Relaxed structures from a DFT study of the aqueous cleavage of the B-O bond of B(OH)2-OPO(OH)2 (a cluster model of borophosphosilicate glass) by F⁻; 3 further explicit waters

They can include metastable forms and fragments. Learned potentials proposed many of the starting structures.

The reactants' complex (1 B, 1 F, 10 H, 9 O and 1 P atoms, charge -1, singlet), relaxed in B3LYP-D4 in a continuum of water:
22
pbc="F F F"
O 2.785 0.394 0.153
P 1.449 0.08 -0.41
O 1.164 -1.464 -0.339
O 1.279 0.578 -1.871
O 0.257 0.773 0.368
B -0.56 0.478 1.476
O -0.062 0.047 2.661
O -1.896 0.668 1.342
F -0.93 0.224 -2.783
O 2.636 -0.013 2.861
O -2.644 1.376 -1.142
O -1.083 -2.058 -1.476
H -1.155 -1.234 -2.028
H 0.309 0.443 -2.3
H 0.928 -0.002 2.734
H -2.166 0.945 0.424
H 2.965 -0.9 3.073
H 2.843 0.116 1.904
H -1.998 0.985 -1.788
H -2.573 2.335 -1.262
H -1.821 -2.013 -0.849
H 0.273 -1.757 -0.747

The products' complex (1 B, 1 F, 10 H, 9 O and 1 P atoms, charge -1, singlet), relaxed in B3LYP-D4 in a continuum of water:
22
pbc="F F F"
O 1.657 -1.155 1.618
P 0.385 -0.653 1
O 0.531 0.215 -0.236
O -0.514 -1.925 0.655
O -0.406 0.15 2.128
B 3.978 0.283 -0.519
O 2.916 0.781 -1.191
O 3.983 -0.487 0.591
F 5.206 0.6 -1.029
O -2.642 -1.458 -0.863
O -2.541 1.48 1.284
O -1.753 1.086 -1.303
H -1.667 1.671 -2.07
H -1.319 -1.749 0.079
H 2.019 0.551 -0.812
H 3.082 -0.725 0.963
H -2.649 -2.025 -1.648
H -3.359 0.982 1.438
H -1.23 0.636 1.817
H -2.4 1.45 0.307
H -2.443 -0.55 -1.196
H -0.833 0.841 -1.01

An intermediate (1 B, 1 F, 10 H, 9 O and 1 P atoms, charge -1, singlet), relaxed in B3LYP-D4 in a continuum of water:
22
pbc="F F F"
O 0.144 -0.639 2.457
P 0.554 -0.713 1.026
O 1.527 -1.927 0.807
O 1.385 0.542 0.543
O -0.671 -0.868 0.088
B -0.993 -0.433 -1.321
O 0.17 -0.423 -2.198
O -1.654 0.858 -1.209
F -1.878 -1.43 -1.828
O 1.868 -2.446 -1.71
O -0.281 2.533 0.45
O -1.203 1.725 2.947
H 1.695 -2.182 -0.166
H 0.822 1.393 0.503
H 0.722 0.356 -2.04
H -1.854 1.223 -2.084
H 1.225 -1.75 -2.021
H 1.477 -3.295 -1.971
H -0.87 2.038 -0.175
H -0.681 2.387 1.341
H -0.785 2.184 3.691
H -0.72 0.865 2.871
